Relaxed structures: amorphous SiO2/HfO2 with an oxide layer of 75% Dy and 25% Ga

Each slab has the added oxide between SiO2 below and HfO2 above. Learned potentials melted, quenched and relaxed it. DFT then relaxed only its middle, for up to 12 steps.

A slab (Dy6Ga2Hf24O108Si24), relaxed in r2SCAN:
164
Lattice="10.5 0 0 0 10.5 0 0 0 30" pbc="T T F"
O 4.485 0.013 5.297
O 4.401 7.62 5.36
O 4.502 2.638 5.843
O 2.312 8.982 5.937
Si 3.951 9.093 5.896
O 3.802 5.15 6.039
Si 5.057 1.201 6.294
O 6.688 1.162 6.459
Si 4.222 6.594 6.64
O 2.048 3.235 6.671
Si 3.596 3.694 6.688
O 0.42 6.954 7.074
Si 1.615 8.083 7.146
O 8.996 0.065 7.346
O 10.227 4.294 7.297
O 5.656 6.439 7.383
O 4.698 9.013 7.36
O 8.428 6.353 7.572
O 2.917 7.122 7.555
Si 7.608 0.792 7.775
O 4.47 0.941 7.811
Si 0.862 3.185 7.771
Si 9.959 5.845 7.813
O 0.916 9.347 7.947
O 0.477 1.61 7.954
Si 10.395 0.1 8.208
O 4.059 3.789 8.235
Si 6.963 6.134 8.275
Si 5.059 10.08 8.507
O 8.03 2.126 8.646
O 6.933 4.547 8.565
O 6.671 10.283 8.674
O 1.39 3.783 9.198
O 10.342 6.126 9.368
Si 7.305 3.287 9.488
O 6.881 7.012 9.63
Si 4.357 3.102 9.652
O 1.938 7.916 9.763
O 4.199 9.614 9.78
O 10.006 10.462 9.832
O 3.178 1.998 9.931
O 5.856 2.704 10.005
Si 0.732 7.028 10.378
Si 2.224 3.222 10.478
Si 3.262 8.513 10.55
O 8.263 3.714 10.676
O 3.618 4.18 10.744
O 4.073 7.188 10.838
O 8.002 9.063 10.914
Si 7.333 7.589 11.061
O 10.346 8.124 11.115
Si 9.563 9.515 11.089
O 1.271 5.958 11.471
O 1.55 2.844 11.878
O 8.315 6.554 11.892
O 2.647 9.302 11.872
O 6.172 7.624 12.214
Dy 4.41 5.936 12.421
Hf 8.173 4.501 12.454
O 9.78 10.116 12.606
O 6.163 4.668 12.74
O 4.921 10.11 12.79
Si 0.901 5.52 12.991
O 10.183 4.461 13.132
Si 2.257 3.119 13.345
Si 3.472 9.556 13.251
O 2.361 4.781 13.389
O 3.701 2.509 13.638
O 7.949 2.925 13.592
Ga 7.354 7.189 13.619
O 3.682 7.956 13.804
O 0.698 6.748 13.958
O 7.81 9.08 13.956
Ga 6.204 10.032 14.007
Si 9.337 9.81 14.159
Dy 5.875 3.016 14.466
O 2.882 10.427 14.495
O 1.325 2.582 14.571
O 8.379 6.017 14.566
O 5.739 6.574 14.599
O 9.347 0.681 15.018
O 6.305 1.005 15.001
Dy 9.453 2.958 15.098
Si 4.618 7.655 15.112
O 10.041 8.819 15.244
O 5.437 8.996 15.486
Hf 2.817 1.602 15.686
Hf 10.178 6.698 15.662
O 4.262 2.905 16.08
O 7.438 3.705 16.187
O 3.885 6.955 16.301
O 10.323 4.734 16.389
Dy 6.943 5.737 16.461
O 1.326 7.062 16.872
Dy 5.853 0.122 17.018
O 8.62 7.065 16.979
Dy 9.874 10.499 17.132
O 1.305 1.83 17.216
O 9.362 2.254 17.299
O 3.723 1.08 17.589
O 5.16 4.843 17.627
O 1.742 9.874 17.552
O 2.445 4.246 17.683
O 6.186 2.049 17.887
Hf 0.518 3.611 17.95
Si 1.427 8.318 17.907
O 7.828 10.094 17.88
Hf 3.364 5.999 17.952
Hf 4.481 3.052 18.23
Hf 7.824 3.092 18.365
O 10.404 8.547 18.388
O 7.61 5.197 18.532
O 5.099 7.007 18.78
Hf 9.093 7.035 18.938
O 2.63 7.771 18.866
Hf 2.222 0.918 19.01
O 5.429 10.017 19.052
O 9.546 3.565 19.457
O 0.104 6.012 19.581
O 1.401 2.876 19.778
O 3.836 4.826 19.788
Hf 5.954 5.434 19.803
Hf 4.382 8.496 19.941
Hf 7.252 10.104 19.86
O 8.242 1.417 20.006
O 6.117 3.417 19.957
O 0.528 0.442 20.113
O 3.81 2.118 20.173
O 8.78 8.789 20.178
O 3.068 10.12 20.393
O 8.242 6.377 20.637
O 6.269 8.325 20.764
Hf 10.082 2.155 20.868
Hf 2.615 3.865 21.294
O 3.593 7.422 21.37
Hf 10.042 5.665 21.615
Hf 5.325 2.209 21.654
O 5.985 5.827 21.736
Hf 9.955 9.256 21.737
O 6.14 0.086 21.781
O 1.595 5.456 21.926
Hf 2.499 0.365 22.161
O 9.688 3.79 22.207
Hf 7.361 7.409 22.243
O 9.647 0.622 22.304
O 1.746 2.294 22.334
O 4.38 3.917 22.435
O 7.168 2.497 22.499
O 1.213 9.421 22.465
O 0.127 7.331 22.713
Hf 2.218 7.489 22.716
O 8.424 5.83 22.949
O 8.303 9.088 22.86
O 4.215 1.108 22.985
Hf 7.937 0.746 23.419
O 3.335 9.222 23.417
Hf 5.255 9.673 23.398
Hf 5.022 5.631 23.458
Hf 8.061 3.873 23.634
O 5.82 7.701 23.569
O 3.268 6.362 23.961
O 6.407 4.632 24.433
O 8.659 2.218 24.538
O 6.494 0.054 24.589

A slab (Dy6Ga2Hf24O108Si24), relaxed in r2SCAN:
164
Lattice="10.5 0 0 0 10.5 0 0 0 29" pbc="T T F"
O 0.985 2.749 5.157
O 1.237 5.369 5.283
O 4.037 5.784 5.354
O 2.121 0.061 5.53
O 10.129 0.573 5.531
O 2.299 7.861 5.508
O 9.185 4.072 5.739
O 6.572 4.59 5.842
Si 2.515 6.272 5.831
O 8.583 8.67 5.836
Si 1.067 1.28 5.866
O 7.373 2.01 5.918
Si 0.334 4.105 5.854
O 6.233 7.219 5.902
Si 5.492 5.781 6.168
Si 7.741 3.559 6.37
Si 1.964 9.177 6.405
Si 9.562 9.841 6.444
O 6.373 9.893 6.375
Si 7.108 8.425 6.535
Si 7.122 0.737 6.934
O 0.416 9.106 6.956
O 1.441 1.63 7.435
O 2.531 6.176 7.449
O 8.574 0.166 7.461
O 0.587 4.054 7.454
O 5.068 5.57 7.729
O 2.905 9.26 7.732
O 7.752 3.458 8.026
O 3.155 3.699 7.999
O 7.347 8.009 8.094
O 6.284 1.317 8.19
Si 1.657 3.068 8.171
Si 3.575 5.255 8.283
Si 6.942 2.531 9.089
O 9.508 6.939 9.18
Si 2.665 8.937 9.332
Si 7.912 7.222 9.389
O 1.589 7.731 9.512
O 1.411 2.852 9.702
O 6.966 5.946 9.687
O 3.432 5.705 9.809
O 6.053 3.542 10.003
O 4.13 8.66 10.012
O 7.824 1.726 10.19
Si 0.253 7.156 10.24
O 2.037 10.173 10.231
O 7.813 8.111 10.737
Si 6.53 4.884 10.844
O 5.983 10.382 10.848
O 0.432 5.845 11.137
Si 7.295 0.691 11.307
Si 1.565 3.024 11.262
O 10.326 8.353 11.289
Si 4.918 9.233 11.346
Si 3.479 5.478 11.396
O 2.71 4.083 11.681
O 5.121 5.263 11.69
O 8.605 10.329 11.733
Si 2.253 0.028 11.803
O 0.038 3.002 11.792
Si 8.847 8.723 11.81
O 7.679 4.816 11.946
O 2.13 1.648 11.963
O 3.712 9.958 12.236
O 5.615 8.192 12.304
O 3.107 6.626 12.47
O 6.886 1.465 12.69
Dy 9.767 4.865 12.683
O 1.253 10.036 12.989
O 8.684 8.217 13.348
Dy 0.312 1.725 13.6
Dy 5.184 6.579 13.646
O 8.746 3.04 13.911
O 1.017 3.969 13.867
Si 7.733 1.768 14.009
Dy 2.155 8.15 14.032
O 8.763 0.571 14.444
O 2.006 1.829 14.9
O 4.095 8.046 14.932
O 9.407 5.477 15.022
O 3.728 5.388 15.075
O 6.462 5.554 15.109
Hf 8.365 9.191 15.085
O 6.765 2.264 15.201
Hf 2.433 3.858 15.19
O 0.989 6.923 15.421
Hf 7.88 4.208 15.537
O 6.569 9.198 15.787
O 1.855 9.445 15.97
O 4.243 3.167 16.118
Si 0.114 5.72 16.106
O 4.263 0.282 16.219
Ga 2.442 0.663 16.189
Ga 5.334 1.773 16.35
O 1.095 4.453 16.536
O 9.533 8.901 16.518
Hf 4.837 8.79 16.598
Hf 4.982 5.097 16.735
O 9.199 3.49 16.83
O 6.697 4.083 17.267
Hf 0.863 8.262 17.317
O 10.12 6.39 17.532
O 5.644 7.059 17.49
O 1.956 1.642 17.665
O 6.329 1.409 17.82
O 2.529 7.357 17.917
O 9.428 1.398 18.042
Hf 7.92 2.715 18.31
Hf 0.441 2.875 18.349
O 3.816 4.891 18.269
O 4.846 9.395 18.651
O 0.761 9.536 18.81
O 1.071 4.563 19.245
O 9.121 3.875 19.366
Hf 2.635 6.003 19.398
Hf 6.125 7.652 19.369
Dy 2.448 0.364 19.481
O 7.317 9.338 19.48
Dy 9.356 10.363 19.543
Hf 5.958 0.417 19.558
Hf 9.726 5.752 19.581
O 7.89 6.735 19.88
O 4.305 1.412 20.034
O 7.676 1.548 20.022
O 0.766 1.681 20.001
O 0.772 6.957 20.066
O 4.349 7.008 20.089
O 2.55 0.37 21.689
O 6.059 0.374 21.686
O 9.56 0.373 21.682
O 2.548 5.622 21.69
O 6.058 5.627 21.686
O 9.555 5.626 21.693
O 2.553 2.894 21.889
O 6.056 2.898 21.879
O 9.554 2.901 21.88
O 2.563 8.147 21.885
O 9.565 8.148 21.885
O 6.062 8.15 21.877
Hf 0.802 1.78 22.172
Hf 4.306 1.783 22.174
Hf 7.807 1.782 22.168
Hf 0.812 7.031 22.179
Hf 4.312 7.034 22.172
Hf 7.812 7.033 22.173
Hf 2.554 4.366 23.274
Hf 6.057 4.367 23.268
Hf 9.554 4.366 23.274
Hf 2.563 9.616 23.274
Hf 6.065 9.616 23.269
Hf 9.565 9.619 23.27
O 0.806 0.405 23.643
O 4.308 0.407 23.642
O 7.816 0.407 23.637
O 4.304 5.657 23.64
O 7.803 5.659 23.646
O 0.8 3.214 23.701
O 4.308 3.218 23.699
O 7.804 3.217 23.696
O 0.806 5.655 23.651
O 0.817 8.463 23.706
O 4.318 8.466 23.7
O 7.811 8.466 23.698

A slab (Dy6Ga2Hf24O108Si24), relaxed in r2SCAN:
164
Lattice="10.5 0 0 0 10.5 0 0 0 29" pbc="T T F"
O 5.09 1.649 5.227
O 2.459 2.173 5.243
O 3.092 10.142 5.21
O 7.808 2.2 5.492
O 2.63 7.328 5.517
Si 3.602 1.123 5.713
O 10.441 2.784 5.807
O 6.095 4.151 5.754
Si 6.279 2.517 5.944
O 2.141 4.635 5.901
O 9.418 0.23 5.971
O 0.182 6.115 5.963
Si 1.507 3.139 6.14
Si 3.26 8.761 6.06
Si 9.194 1.832 6.269
Si 1.749 6.162 6.293
O 4.846 8.746 6.284
O 8.343 5.433 6.4
O 9.32 8.074 6.527
Si 6.777 5.261 6.744
O 6.265 6.781 6.699
O 7.219 9.412 6.822
Si 9.443 6.507 6.899
Si 8.832 9.543 6.923
Si 6.088 8.315 7.19
O 3.617 1.126 7.344
O 6.202 2.205 7.543
O 2.619 8.9 7.538
O 1.699 2.822 7.734
O 8.988 1.961 7.894
O 1.749 6.509 7.9
O 6.53 4.688 8.244
Si 3.077 2.262 8.371
O 9.324 9.931 8.422
O 4.138 3.494 8.471
O 9.465 6.393 8.53
Si 5.746 3.326 8.621
Si 2.61 7.685 8.612
O 5.972 8.357 8.822
O 3.969 6.852 8.926
Si 9.005 0.869 9.08
O 7.56 0.82 9.78
O 2.74 1.666 9.841
Si 5.096 7.552 9.895
O 1.979 8.327 9.938
O 5.904 2.739 10.131
Si 9.499 6.069 10.112
O 10.021 1.169 10.296
O 9.283 4.568 10.602
O 8.316 7.061 10.613
O 5.821 6.467 10.831
Si 6.819 1.662 10.922
O 0.346 6.592 10.887
O 4.61 8.782 10.863
O 10.228 9.14 11.124
Si 0.956 8.059 11.184
Si 2.528 1.397 11.388
Si 10.19 0.18 11.598
Si 7.169 6.862 11.695
O 6.161 0.437 11.836
O 1.281 0.51 11.929
O 3.672 0.431 11.979
Si 4.944 9.884 11.96
O 7.59 2.429 12.082
O 2.457 2.727 12.325
Dy 8.965 3.982 12.624
O 1.703 8.247 12.59
O 6.916 8.15 12.614
O 7.616 5.708 12.8
O 9.3 0.497 12.86
O 4.715 9.372 13.473
Si 1.787 2.883 13.792
Dy 2.345 9.821 13.801
O 0.534 3.9 13.867
Dy 7.468 1.111 14.025
O 1.378 1.435 14.482
Dy 7.281 7.12 14.534
O 8.115 3.087 14.606
O 5.417 1.767 14.82
O 2.815 3.509 14.92
Si 5.17 9.025 15.033
O 1.508 6.404 15.086
O 5.31 7.46 15.235
O 6.672 9.661 15.376
O 8.998 8.119 15.59
O 1.161 9.472 15.611
O 3.858 9.665 15.694
O 8.974 0.567 15.774
Ga 0.103 1.387 15.891
Hf 1.145 4.663 15.915
Hf 4.375 2.69 16.045
O 7.847 5.598 16.014
Hf 0.484 7.681 16.109
Ga 8.443 3.856 16.18
O 10.206 3.177 16.403
Hf 8.256 9.516 16.829
O 10.288 5.824 16.911
O 5.582 3.851 17.058
Dy 2.594 9.864 17.364
O 1.087 1.017 17.451
O 3.825 1.34 17.464
O 2.373 4.3 17.459
O 7.059 7.965 17.732
Hf 8.454 6.445 17.755
O 1.751 7.838 17.765
O 9.672 8.181 17.965
O 6.523 0.999 18.098
O 8.093 4.275 18.097
O 9.243 0.113 18.485
Hf 5.875 4.31 18.939
O 4.179 9.622 19.013
Hf 4.827 1.003 19.11
O 4.443 5.722 19.112
Hf 0.507 1.099 19.312
Hf 2.799 4.441 19.319
Dy 5.495 7.863 19.28
Hf 0.582 7.696 19.359
Hf 7.861 0.951 19.527
O 4.366 3.03 19.491
O 9.668 6.077 19.491
O 9.486 2.382 19.721
O 7.057 5.888 19.812
O 1.234 9.698 19.828
O 1.677 2.68 19.925
Hf 8.939 4.296 19.916
O 7.022 2.848 20.027
O 1.739 6.097 19.977
O 6.852 9.753 20.031
O 0.206 0.91 21.575
O 5.455 0.905 21.587
O 0.201 4.405 21.576
O 5.451 4.399 21.589
O 0.203 7.907 21.577
O 5.452 7.896 21.588
O 2.735 0.904 21.771
O 7.983 0.902 21.781
O 2.731 4.409 21.773
O 7.978 4.4 21.789
O 2.732 7.907 21.773
O 7.981 7.902 21.784
Hf 6.866 2.65 22.076
Hf 1.617 2.656 22.054
Hf 1.616 6.157 22.057
Hf 6.866 6.151 22.075
Hf 1.617 9.657 22.057
Hf 6.87 9.652 22.071
Hf 4.201 0.903 23.168
Hf 9.458 0.903 23.166
Hf 4.199 4.404 23.169
Hf 9.458 4.401 23.168
Hf 4.2 7.903 23.169
Hf 9.456 7.903 23.167
O 5.496 2.65 23.548
O 0.254 2.656 23.533
O 5.497 6.148 23.548
O 0.252 6.154 23.534
O 0.252 9.658 23.532
O 5.496 9.652 23.538
O 8.311 2.65 23.601
O 3.054 2.655 23.584
O 3.054 6.157 23.588
O 8.312 6.154 23.597
O 3.053 9.655 23.591
O 8.31 9.654 23.597

A slab (Dy6Ga2Hf24O108Si24), relaxed in r2SCAN:
164
Lattice="10.5 0 0 0 10.5 0 0 0 29" pbc="T T F"
O 4.387 8.602 5.391
O 2.157 7.042 5.53
O 7.006 9.18 5.556
O 1.742 9.541 5.609
O 4.971 0.527 5.801
O 9.665 8.575 5.818
Si 2.89 8.423 5.966
Si 5.517 9.542 6.107
O 5.868 2.868 6.245
O 10.315 5.756 6.21
O 10.125 0.453 6.338
O 2.182 4.626 6.27
O 7.888 6.806 6.314
O 8.047 4.34 6.415
Si 8.16 8.385 6.389
Si 0.329 9.527 6.428
Si 1.388 6 6.508
O 3.144 2.26 6.553
Si 4.702 1.822 6.712
O 0.4 2.81 6.729
Si 8.85 5.644 6.879
Si 1.938 3.24 7.033
Si 7.188 3.207 7.137
Si 9.874 1.693 7.31
O 8.286 2.009 7.292
O 3.113 8.473 7.583
O 5.635 9.435 7.721
O 1.496 6.551 8.039
O 8.072 8.752 7.983
O 0.643 9.047 7.966
O 4.987 1.571 8.304
O 8.966 5.626 8.502
Si 1.843 8.073 8.507
O 1.97 3.516 8.618
O 6.578 3.609 8.607
O 10.328 1.296 8.795
Si 6.776 9.222 8.847
Si 5.536 2.651 9.396
O 6.207 7.947 9.672
O 4.226 3.478 9.936
O 7.238 10.409 9.891
Si 2.642 3.028 9.985
O 2.273 8.212 10.02
O 2.182 1.465 10.121
Si 8.793 5.71 10.111
Si 0.549 1.149 10.236
O 10.014 4.798 10.642
Dy 5.24 6.285 10.578
O 6.248 2.12 10.714
O 7.336 5.185 10.682
O 8.921 7.225 10.713
O 0.33 10.146 10.789
O 10.427 2.3 11.198
O 2.014 3.839 11.216
Si 6.83 0.712 11.254
Si 2.781 7.801 11.498
Si 0.393 3.823 11.575
O 3.002 6.235 11.582
O 4.361 8.268 11.686
O 5.598 10.475 11.99
Si 8.501 7.596 12.262
Si 0.445 9.543 12.304
O 7.928 1.031 12.419
O 7.012 8.312 12.401
O 1.794 8.593 12.5
Ga 7.14 4.989 12.612
O 5.429 5.594 12.561
Si 5.532 8.978 12.592
O 9.63 8.681 12.713
O 0.391 4.282 13.074
O 8.431 6.217 13.097
O 0.686 0.323 13.209
O 7.399 3.422 13.468
Dy 3.279 5.068 13.614
Si 7.842 1.919 13.824
O 5.088 9 14.134
O 9.317 2.116 14.599
O 4.741 3.887 14.604
Ga 0.069 0.671 14.828
O 2.854 6.838 14.908
O 6.996 1.177 14.992
Dy 10.186 4.206 15.063
O 0.789 8.983 15.345
O 1.878 4.408 15.353
Dy 3.068 8.936 15.352
O 8.511 7.955 15.468
Dy 6.65 9.545 15.703
O 8.095 4.761 15.832
O 1.328 1.297 15.914
Hf 5.987 4.516 15.876
O 5.669 6.444 15.891
O 9.17 10.339 15.852
Si 9.814 8.816 15.96
O 10.461 6.042 16.286
O 4.556 10.352 16.413
Hf 2.003 5.906 16.528
Hf 8.498 6.425 16.966
Dy 8.418 1.763 17.087
O 3.895 5.036 17.234
O 6.303 2.918 17.341
O 10.242 3.145 17.371
O 3.299 7.836 17.434
O 9.892 8.311 17.508
O 6.655 8.139 17.564
Hf 4.927 1.298 17.726
O 6.919 0.319 17.807
Hf 1.24 1.644 17.814
O 3.201 2.377 17.763
O 6.814 5.489 17.928
Hf 5.085 6.656 17.875
O 9.913 0.674 18.418
O 1.601 5.15 18.529
O 1.812 10.319 18.453
O 9.222 5.8 18.734
Hf 3.263 4.047 19.033
Hf 10.266 4.247 19.116
Hf 3.153 9.045 19.128
Hf 10.306 9.348 19.146
Hf 6.551 3.993 19.207
Hf 6.594 9.334 19.152
O 4.71 10.464 19.185
O 8.392 3.078 19.487
O 4.867 5.287 19.483
O 4.998 2.71 19.608
O 1.417 2.835 19.627
O 4.992 7.986 19.593
O 1.418 8.127 19.694
O 8.437 8.634 19.672
O 3.186 4.05 21.283
O 6.688 4.047 21.282
O 10.186 4.049 21.282
O 3.193 9.295 21.278
O 6.688 9.299 21.281
O 10.194 9.3 21.277
O 3.189 1.522 21.469
O 6.685 1.521 21.473
O 10.187 1.524 21.476
O 3.187 6.77 21.479
O 6.691 6.769 21.47
O 10.183 6.773 21.476
Hf 1.438 2.639 21.762
Hf 4.936 2.641 21.764
Hf 8.435 2.639 21.764
Hf 1.436 7.886 21.761
Hf 4.94 7.887 21.762
Hf 8.437 7.889 21.761
Hf 3.19 0.051 22.86
Hf 6.686 0.053 22.864
Hf 10.189 0.051 22.862
Hf 3.184 5.301 22.869
Hf 6.687 5.303 22.866
Hf 10.182 5.301 22.867
O 1.435 4.005 23.238
O 4.934 4.009 23.239
O 8.435 4.009 23.237
O 1.442 9.255 23.233
O 4.941 9.258 23.235
O 8.441 9.262 23.229
O 1.441 1.197 23.285
O 4.935 1.202 23.292
O 8.435 1.202 23.291
O 1.431 6.448 23.291
O 4.94 6.45 23.29
O 8.433 6.453 23.297

A slab (Dy6Ga2Hf24O108Si24), relaxed in r2SCAN:
164
Lattice="10.5 0 0 0 10.5 0 0 0 29" pbc="T T F"
O 1.002 2.716 5.229
O 2.104 0.169 5.292
O 9.487 4.816 5.346
O 2.278 7.878 5.251
O 1.642 5.239 5.358
O 3.65 2.209 5.494
O 10.461 9.365 5.554
Si 2.14 1.703 5.844
Si 0.465 4.179 5.771
Si 1.547 9.244 5.833
O 4.192 6.049 5.936
O 9.032 7.354 5.937
O 7.857 9.764 5.9
O 6.905 5.936 5.995
Si 2.596 6.413 5.956
O 5.622 3.816 6.093
Si 8.516 5.862 6.207
O 6.033 1.217 6.266
Si 4.952 2.414 6.442
Si 9.152 8.893 6.365
Si 5.515 5.344 6.609
Si 6.982 0.121 6.968
O 0.287 3.91 7.362
O 1.738 9.137 7.436
O 2.01 1.713 7.48
O 2.138 6.531 7.511
O 8.753 5.523 7.771
O 6.092 9.52 7.798
O 8.085 0.843 7.952
O 4.447 2.524 7.992
O 9.304 9.105 8.001
O 5.449 5.414 8.245
Si 2.284 7.912 8.333
O 3.814 0.083 8.36
Si 3.244 1.565 8.522
Si 9.769 4.477 8.462
O 3.886 8.082 8.582
Si 4.805 9.402 8.769
Si 8.764 10.249 8.973
O 9.022 3.307 9.242
O 0.2 5.374 9.456
O 1.574 8.037 9.805
O 9.787 0.513 9.942
Si 5.765 5.462 9.864
O 7.807 9.403 9.934
O 2.621 1.851 9.982
O 6.494 6.94 10.124
O 5.335 9.314 10.316
O 6.927 4.372 10.377
Si 6.697 8.456 10.622
Si 8.328 3.674 10.672
O 4.481 5.117 10.715
Si 0.376 5.093 11.027
O 1.498 3.931 11.257
Si 9.568 1.12 11.431
Si 1.938 2.358 11.359
Si 1.209 7.913 11.386
O 8.389 2.255 11.467
O 9.383 4.635 11.462
O 10.149 8.348 11.629
O 1.233 6.299 11.716
O 0.573 1.592 11.812
O 7.363 8.46 12.135
O 2.191 8.684 12.417
O 8.962 0.028 12.47
O 3.061 2.401 12.493
Dy 3.375 5.008 12.576
Si 8.95 8.887 12.57
O 4.132 6.98 12.826
Si 3.58 8.363 13.341
O 4.545 9.693 13.259
O 9.746 5.724 13.704
Dy 3.747 1.08 14.029
O 8.816 8.541 14.111
O 4.697 4.46 14.288
Dy 6.77 9.978 14.335
O 1.942 4.669 14.464
Ga 0.131 4.463 14.607
O 5.796 1.967 14.672
Dy 8.023 6.362 14.683
O 7.337 4.119 14.904
Si 5.831 3.588 15.003
O 3.198 8.173 14.959
O 2.008 0.296 15.144
O 6.257 8.052 15.06
O 10.357 2.588 15.15
O 8.305 0.223 15.761
O 3.398 2.388 15.837
O 5.029 10.334 15.991
Ga 2.127 9.217 16.054
Hf 1.436 2.021 16.237
O 9.601 4.715 16.174
Dy 3.246 4.833 16.206
Dy 8.462 2.762 16.445
O 8.754 7.266 16.451
Hf 5.117 8.331 16.639
O 5.45 3.675 16.659
Hf 9.027 9.239 16.822
O 0.525 8.832 16.889
Hf 4.96 1.571 17.011
O 4.956 6.334 16.991
O 1.741 3.691 17.371
Hf 10.041 6.072 17.494
O 1.528 6.287 17.481
O 6.825 1.533 17.632
O 3.099 8.715 17.627
O 6.766 8.489 17.735
O 1.113 0.955 17.797
O 7.704 4.671 17.966
Hf 5.733 5.203 18.383
O 3.958 1.207 18.621
O 8.772 10.03 18.64
O 9.092 2.382 18.789
O 3.889 4.634 18.765
Hf 1.443 8.134 18.798
O 9.688 7.65 18.883
O 10.255 4.884 19.091
Hf 1.927 4.672 19.22
Hf 2.197 1.089 19.446
Hf 7.625 1.076 19.398
Hf 7.756 8.249 19.482
Hf 8.533 4.07 19.641
O 6.665 6.425 19.797
O 1.432 9.79 19.942
O 1.483 2.862 20.015
O 6.779 2.946 19.997
O 1.621 6.537 19.995
O 6.666 9.87 20.047
O 2.673 1.135 21.632
O 7.92 1.131 21.62
O 2.676 4.633 21.638
O 7.923 4.638 21.622
O 2.674 8.128 21.631
O 7.922 8.13 21.626
O 0.149 1.134 21.821
O 5.394 1.124 21.82
O 0.15 4.63 21.826
O 5.399 4.627 21.829
O 0.148 8.132 21.82
O 5.397 8.124 21.826
Hf 1.267 2.882 22.12
Hf 6.51 2.876 22.104
Hf 1.268 6.381 22.117
Hf 6.516 6.377 22.114
Hf 1.265 9.881 22.111
Hf 6.511 9.876 22.109
Hf 3.929 1.123 23.216
Hf 9.176 1.13 23.205
Hf 3.932 4.624 23.222
Hf 9.177 4.63 23.209
Hf 3.929 8.122 23.217
Hf 9.18 8.131 23.208
O 2.637 2.875 23.595
O 5.081 2.87 23.639
O 7.885 2.883 23.571
O 10.325 2.879 23.641
O 2.637 6.383 23.594
O 5.081 6.372 23.644
O 7.887 6.382 23.587
O 10.326 6.383 23.635
O 2.638 9.88 23.583
O 5.08 9.873 23.642
O 7.885 9.886 23.578
O 10.326 9.881 23.634

A slab (Dy6Ga2Hf24O108Si24), relaxed in r2SCAN:
164
Lattice="10.5 0 0 0 10.5 0 0 0 29" pbc="T T F"
O 3.56 4.599 5.172
O 1.228 3.155 5.375
O 6.222 5.467 5.426
O 5.62 2.829 5.498
O 1.014 5.761 5.525
O 0.452 0.403 5.769
Si 5.069 4.354 5.819
Si 2.032 4.522 5.824
O 8.871 6.285 5.84
O 6.392 0.08 5.883
O 6.923 8.059 5.947
O 0.21 8.219 6.03
Si 7.275 6.494 6.181
Si 0.953 1.858 6.336
Si 10.4 6.647 6.326
Si 6.131 1.59 6.45
Si 10.399 9.663 6.702
Si 7.186 9.444 6.762
O 2.431 1.623 6.945
O 8.786 9.761 6.873
O 7.603 1.926 7.01
O 10.278 2.245 7.39
O 4.848 4.446 7.425
O 2.263 4.556 7.436
O 5.017 1.381 7.604
O 8.531 4.134 7.765
O 7.056 6.276 7.773
Si 8.781 2.547 7.897
O 0.083 6.417 7.936
Si 3.51 1.493 8.138
O 0.661 9.747 8.148
O 6.623 9.384 8.297
Si 3.548 4.322 8.395
Si 7.683 5.137 8.704
O 3.064 0.186 8.947
O 3.448 2.837 9.042
Si 1.512 10.421 9.335
O 8.456 2.095 9.419
O 6.665 3.975 9.388
Si 10.414 5.636 9.376
O 0.451 4.082 9.547
O 3.749 5.429 9.582
O 8.81 5.716 9.723
O 0.871 1.328 9.798
Si 6.173 9.814 9.832
O 6.237 0.97 9.986
Si 6.992 2.47 10.077
O 4.661 9.234 10.197
O 0.774 6.522 10.421
Si 0.774 2.801 10.548
O 1.84 9.311 10.468
O 5.837 6.677 10.832
O 7.056 8.986 10.928
Si 4.365 6.006 10.99
Si 3.351 9.079 11.12
O 3.133 7.327 11.368
O 9.956 2.666 11.478
O 2.022 2.995 11.505
O 6.786 2.936 11.605
Si 1.455 6.904 11.822
Si 6.898 7.579 11.787
O 4.205 5.063 12.227
O 8.347 7.048 12.229
O 3.316 9.87 12.481
O 8.127 0.999 12.612
O 0.754 8.122 12.607
Si 9.48 1.921 12.802
O 1.275 5.703 12.906
Si 7.189 2.314 13.034
Dy 2.646 4.003 13.216
O 6.071 7.644 13.198
Dy 1.433 9.998 13.537
O 8.599 3.102 13.626
O 0.116 1.32 13.719
Dy 9.68 6.855 13.861
O 5.987 2.292 14.045
Si 6.405 7.416 14.788
O 2.05 3 15.071
O 10.017 8.574 15.144
O 2.495 9.086 15.107
O 7.782 6.586 15.18
O 6.591 8.924 15.378
O 5.063 6.825 15.498
O 8.038 1.296 15.839
Dy 9.838 2.716 15.789
Hf 6.367 2.455 16.063
Dy 4.445 9.195 16.14
O 7.725 3.895 16.242
Ga 1.029 8.972 16.217
O 4.539 1.117 16.294
Ga 3.342 2.639 16.266
O 4.728 3.939 16.257
O 0.53 0.26 16.357
Dy 8.408 9.81 16.413
O 10.176 5.013 16.519
Hf 8.159 5.643 17.164
Hf 4.583 5.819 17.34
O 1.464 7.843 17.55
O 10.071 2.24 17.834
O 2.672 5.22 17.838
O 4.105 7.8 17.767
O 6.449 6.475 17.918
O 6.067 9.767 17.919
O 2.856 10.19 17.944
O 2.681 2.302 17.993
Hf 0.787 5.965 18.013
O 9.44 7.004 18.009
O 6.147 2.125 18.065
O 9.453 9.953 18.328
Hf 0.914 0.649 18.351
Hf 4.599 0.711 18.52
O 8.097 4.455 18.921
O 4.725 4.513 19.07
Hf 2.812 3.674 19.445
O 0.801 4.478 19.401
Hf 5.932 8.236 19.352
Hf 2.762 8.527 19.363
Hf 9.68 3.171 19.537
Hf 9.786 8.408 19.517
Hf 6.389 3.39 19.556
O 1.046 9.671 19.704
O 0.968 7.126 19.904
O 4.448 9.716 19.856
O 0.901 1.965 19.99
O 4.42 2.134 19.994
O 4.367 7.148 20.049
O 7.862 7.788 19.963
O 7.975 2.128 20.051
O 2.679 3.223 21.624
O 6.182 3.226 21.621
O 9.674 3.229 21.625
O 2.696 8.472 21.617
O 6.189 8.475 21.617
O 9.681 8.476 21.624
O 2.684 0.696 21.813
O 6.188 0.7 21.812
O 9.686 0.699 21.816
O 2.688 5.944 21.817
O 6.188 5.947 21.82
O 9.688 5.95 21.827
Hf 0.935 1.812 22.107
Hf 4.436 1.814 22.102
Hf 7.936 1.818 22.105
Hf 0.94 7.06 22.107
Hf 4.439 7.063 22.104
Hf 7.936 7.066 22.109
Hf 2.686 4.476 23.21
Hf 6.184 4.476 23.209
Hf 9.683 4.477 23.214
Hf 2.69 9.725 23.202
Hf 6.189 9.728 23.202
Hf 9.687 9.729 23.207
O 0.938 0.372 23.633
O 4.437 0.375 23.627
O 7.939 0.378 23.63
O 0.93 3.18 23.58
O 4.435 3.183 23.577
O 7.929 3.184 23.582
O 0.94 5.622 23.639
O 4.434 5.626 23.635
O 7.934 5.627 23.639
O 0.945 8.431 23.574
O 4.443 8.433 23.575
O 7.933 8.435 23.581
